Relaxed structures: I4/mcm Ta2Si(101) on P6/mmm MgB2(0001)

4 cells of Ta2Si(101) on 12 of MgB2(0001), with [010] along [11-20]; the film is strained by +0.2% and −0.3% in the plane and +0.2% along its normal. The learned potential PET-MAD placed the film on the substrate, for up to three pairs of terminations. DFT then relaxed up to 6 Å on each side of the interface, with the rest of the substrate held and the rest of the film rigid, and the same atoms of each slab alone.

The interface (96 B, 48 Mg, 24 Si and 48 Ta atoms), relaxed in r2SCAN+rVV10:
216
Lattice="-6.135 0 0 0 -15.9393 0 0 0 38.4" pbc="T T F"
Mg -4.601 -13.281 7.297
Mg -1.534 -13.281 7.297
Mg -3.067 -10.625 7.297
Mg 0 -10.625 7.297
Mg -4.601 -7.968 7.297
Mg -1.534 -7.968 7.297
Mg -3.067 -5.312 7.297
Mg 0 -5.312 7.297
Mg -4.601 -2.655 7.297
Mg -1.534 -2.655 7.297
Mg -3.067 0.001 7.297
Mg 0 0.001 7.297
B -4.6 -15.053 8.95
B -1.533 -15.053 8.95
B -3.068 -14.167 8.948
B 0 -14.167 8.948
B -6.134 -12.397 8.95
B -3.067 -12.397 8.95
B -4.601 -11.51 8.948
B -1.534 -11.51 8.948
B -4.6 -9.74 8.95
B -1.533 -9.74 8.95
B -3.068 -8.854 8.948
B 0 -8.854 8.948
B -6.134 -7.084 8.95
B -3.067 -7.084 8.95
B -4.601 -6.197 8.948
B -1.534 -6.197 8.948
B -4.6 -4.427 8.95
B -1.533 -4.427 8.95
B -3.068 -3.541 8.948
B 0 -3.541 8.948
B -6.134 -1.771 8.95
B -3.067 -1.771 8.95
B -4.601 -0.884 8.948
B -1.534 -0.884 8.948
Mg -3.068 -15.936 10.687
Mg 0 -15.936 10.687
Mg -4.601 -13.28 10.687
Mg -1.534 -13.28 10.687
Mg -3.068 -10.623 10.687
Mg 0 -10.623 10.687
Mg -4.601 -7.967 10.687
Mg -1.534 -7.967 10.687
Mg -3.068 -5.31 10.687
Mg 0 -5.31 10.687
Mg -4.601 -2.654 10.687
Mg -1.534 -2.654 10.687
B -4.601 -15.054 12.374
B -1.534 -15.054 12.374
B -3.067 -14.168 12.374
B 0 -14.168 12.374
B -3.067 -12.397 12.374
B 0 -12.397 12.374
B -4.601 -11.512 12.374
B -1.534 -11.512 12.374
B -4.601 -9.741 12.374
B -1.534 -9.741 12.374
B -3.067 -8.855 12.374
B 0 -8.855 12.374
B -3.067 -7.084 12.374
B 0 -7.084 12.374
B -4.601 -6.199 12.374
B -1.534 -6.199 12.374
B -4.601 -4.428 12.374
B -1.534 -4.428 12.374
B -3.067 -3.542 12.374
B 0 -3.542 12.374
B -3.067 -1.771 12.374
B 0 -1.771 12.374
B -4.601 -0.885 12.374
B -1.534 -0.885 12.374
Mg -4.601 -13.283 14.12
Mg -1.534 -13.283 14.12
Mg -3.067 -10.626 14.12
Mg 0 -10.626 14.12
Mg -4.601 -7.97 14.12
Mg -1.534 -7.97 14.12
Mg -3.067 -5.313 14.12
Mg 0 -5.313 14.12
Mg -4.601 -2.656 14.12
Mg -1.534 -2.656 14.12
Mg -3.067 0 14.12
Mg 0 0 14.12
B -4.608 -15.057 15.913
B -1.543 -15.056 15.905
B -3.08 -14.161 15.888
B -0.014 -14.16 15.928
B -3.081 -12.403 15.897
B -0.015 -12.399 15.912
B -4.611 -11.509 15.908
B -1.542 -11.511 15.906
B -4.606 -9.742 15.891
B -1.541 -9.743 15.883
B -3.069 -8.864 15.883
B 0 -8.864 15.898
B -6.131 -7.076 15.885
B -3.065 -7.077 15.882
B -4.597 -6.205 15.88
B -1.528 -6.205 15.884
B -4.598 -4.422 15.876
B -1.525 -4.422 15.881
B -6.131 -3.545 15.869
B -3.064 -3.546 15.896
B -3.066 -1.766 15.902
B -0.002 -1.763 15.879
B -4.606 -0.876 15.892
B -1.534 -0.879 15.893
Mg -4.657 -13.255 17.65
Mg -3.09 -10.621 17.64
Mg -0.03 -10.61 17.642
Mg -4.588 -7.958 17.62
Mg -1.529 -7.973 17.608
Mg -6.106 -5.29 17.608
Mg -3.046 -5.331 17.61
Mg -4.565 -2.665 17.614
Mg -1.52 -2.678 17.625
Mg -0.015 -15.912 17.678
Mg -1.564 -13.279 17.661
Mg -3.091 -0.036 17.651
B -6.097 -1.79 19.137
B -3.178 -14.148 19.169
B -3.072 -8.861 19.297
B -6.077 -7.023 19.335
B -3.141 -12.382 19.402
B -4.724 -11.495 19.435
B -1.583 -9.706 19.422
B -6.133 -8.746 19.371
B -4.567 -6.188 19.416
B -1.4 -6.169 19.374
B -4.514 -4.483 19.368
B -1.451 -4.448 19.436
B -2.985 -3.633 19.41
B -6.045 -3.526 19.421
B -1.687 -15.102 19.452
B -0.111 -12.349 19.452
B -1.596 -11.484 19.459
B -4.588 -9.67 19.457
B -3.061 -7.198 19.486
B -3.062 -1.864 19.467
B -1.511 -0.969 19.486
B -4.598 -0.904 19.521
B -4.588 -15.059 19.627
B -0.11 -14.139 19.64
Ta -2.907 -5.603 21.003
Ta 0 -10.237 21.061
Si -0.686 -7.527 21.224
Ta -6.104 -1.956 21.242
Si -0.621 -15.362 21.319
Ta -2.735 -13.834 21.264
Si -3.676 -11.424 21.282
Ta -5.975 -5.01 21.254
Si -3.776 -3.229 21.324
Ta -2.848 -0.823 21.537
Ta -2.889 -8.928 21.569
Ta -5.814 -12.997 21.717
Ta -4.845 -7.405 23.002
Ta -4.824 -15.404 23.073
Ta -1.757 -11.421 23.063
Ta -1.793 -3.431 23.051
Si -0.818 -8.969 23.251
Si -3.957 -4.954 23.281
Si -3.848 -12.953 23.391
Si -0.868 -0.98 23.393
Ta -1.824 -6.538 23.544
Ta -4.86 -10.546 23.624
Ta -1.751 -14.531 23.721
Ta -4.874 -2.528 23.676
Ta -2.848 -8.997 24.924
Ta -5.953 -5.028 24.93
Ta -5.897 -12.969 24.978
Ta -2.875 -1.046 24.991
Si -3.827 -6.571 25.25
Si -3.835 -14.552 25.315
Si -0.76 -10.549 25.286
Si -0.775 -2.607 25.297
Ta -2.829 -12.145 25.639
Ta -5.9 -8.16 25.563
Ta -2.835 -4.195 25.605
Ta -5.903 -0.209 25.651
Ta -1.744 -14.571 26.883
Ta -4.812 -10.586 26.883
Ta -1.744 -6.601 26.883
Ta -4.812 -2.616 26.883
Si -0.771 -12.147 27.251
Si -3.839 -8.162 27.251
Si -0.771 -4.177 27.251
Si -3.839 -0.192 27.251
Ta -4.81 -13.699 27.597
Ta -1.742 -9.714 27.597
Ta -4.81 -5.729 27.597
Ta -1.742 -1.744 27.597
Ta -2.846 -12.162 28.852
Ta -5.913 -8.177 28.852
Ta -2.846 -4.192 28.852
Ta -5.913 -0.207 28.852
Si -0.755 -13.758 29.158
Si -3.822 -9.773 29.158
Si -0.755 -5.788 29.158
Si -3.822 -1.803 29.158
Ta -2.862 -15.282 29.538
Ta -5.929 -11.297 29.538
Ta -2.862 -7.312 29.538
Ta -5.929 -3.327 29.538
Ta -4.804 -13.691 30.682
Ta -1.737 -9.706 30.682
Ta -4.804 -5.721 30.682
Ta -1.737 -1.736 30.682
Ta -1.796 -12.726 31.241
Ta -4.864 -8.742 31.241
Ta -1.796 -4.757 31.241
Ta -4.864 -0.772 31.241
Si -0.816 -15.223 31.319
Si -3.884 -11.238 31.319
Si -0.816 -7.254 31.319
Si -3.884 -3.269 31.319

The strained slab of I4/mcm Ta2Si(101) alone (24 Si and 48 Ta atoms), relaxed in r2SCAN+rVV10:
72
Lattice="-6.135 0 0 0 -15.9393 0 0 0 24" pbc="T T F"
Si -0.786 -15.355 6.922
Si -3.854 -11.37 6.922
Si -0.786 -7.386 6.922
Si -3.854 -3.401 6.922
Ta -2.869 -13.859 6.995
Ta -5.937 -9.875 6.995
Ta -2.869 -5.89 6.995
Ta -5.937 -1.905 6.995
Ta -5.961 -12.926 7.521
Ta -2.893 -8.941 7.521
Ta -5.961 -4.956 7.521
Ta -2.893 -0.971 7.521
Ta -4.874 -15.36 8.678
Ta -1.807 -11.376 8.678
Ta -4.874 -7.391 8.678
Ta -1.807 -3.406 8.678
Si -3.916 -12.91 9.085
Si -0.848 -8.925 9.085
Si -3.916 -4.94 9.085
Si -0.848 -0.955 9.085
Ta -1.817 -14.494 9.375
Ta -4.884 -10.51 9.375
Ta -1.817 -6.525 9.375
Ta -4.884 -2.54 9.375
Ta -5.973 -12.962 10.696
Ta -2.905 -8.977 10.696
Ta -5.973 -4.993 10.696
Ta -2.905 -1.008 10.696
Si -3.88 -14.527 10.998
Si -0.812 -10.542 10.998
Si -3.88 -6.557 10.998
Si -0.812 -2.572 10.998
Ta -2.877 -12.123 11.352
Ta -5.945 -8.138 11.352
Ta -2.877 -4.153 11.352
Ta -5.945 -0.168 11.352
Ta -1.784 -14.53 12.612
Ta -4.852 -10.546 12.612
Ta -1.784 -6.561 12.612
Ta -4.852 -2.576 12.612
Si -0.811 -12.107 12.98
Si -3.879 -8.122 12.98
Si -0.811 -4.137 12.98
Si -3.879 -0.152 12.98
Ta -4.85 -13.659 13.325
Ta -1.782 -9.674 13.325
Ta -4.85 -5.689 13.325
Ta -1.782 -1.704 13.325
Ta -2.886 -12.122 14.58
Ta -5.954 -8.137 14.58
Ta -2.886 -4.152 14.58
Ta -5.954 -0.167 14.58
Si -0.795 -13.717 14.886
Si -3.862 -9.732 14.886
Si -0.795 -5.748 14.886
Si -3.862 -1.763 14.886
Ta -2.902 -15.242 15.266
Ta -5.97 -11.257 15.266
Ta -2.902 -7.272 15.266
Ta -5.97 -3.287 15.266
Ta -4.845 -13.651 16.41
Ta -1.777 -9.666 16.41
Ta -4.845 -5.681 16.41
Ta -1.777 -1.696 16.41
Si -0.856 -15.183 17.047
Ta -1.837 -12.686 16.969
Si -3.924 -11.198 17.047
Ta -4.904 -8.702 16.969
Si -0.856 -7.214 17.047
Ta -1.837 -4.717 16.969
Si -3.924 -3.229 17.047
Ta -4.904 -0.732 16.969
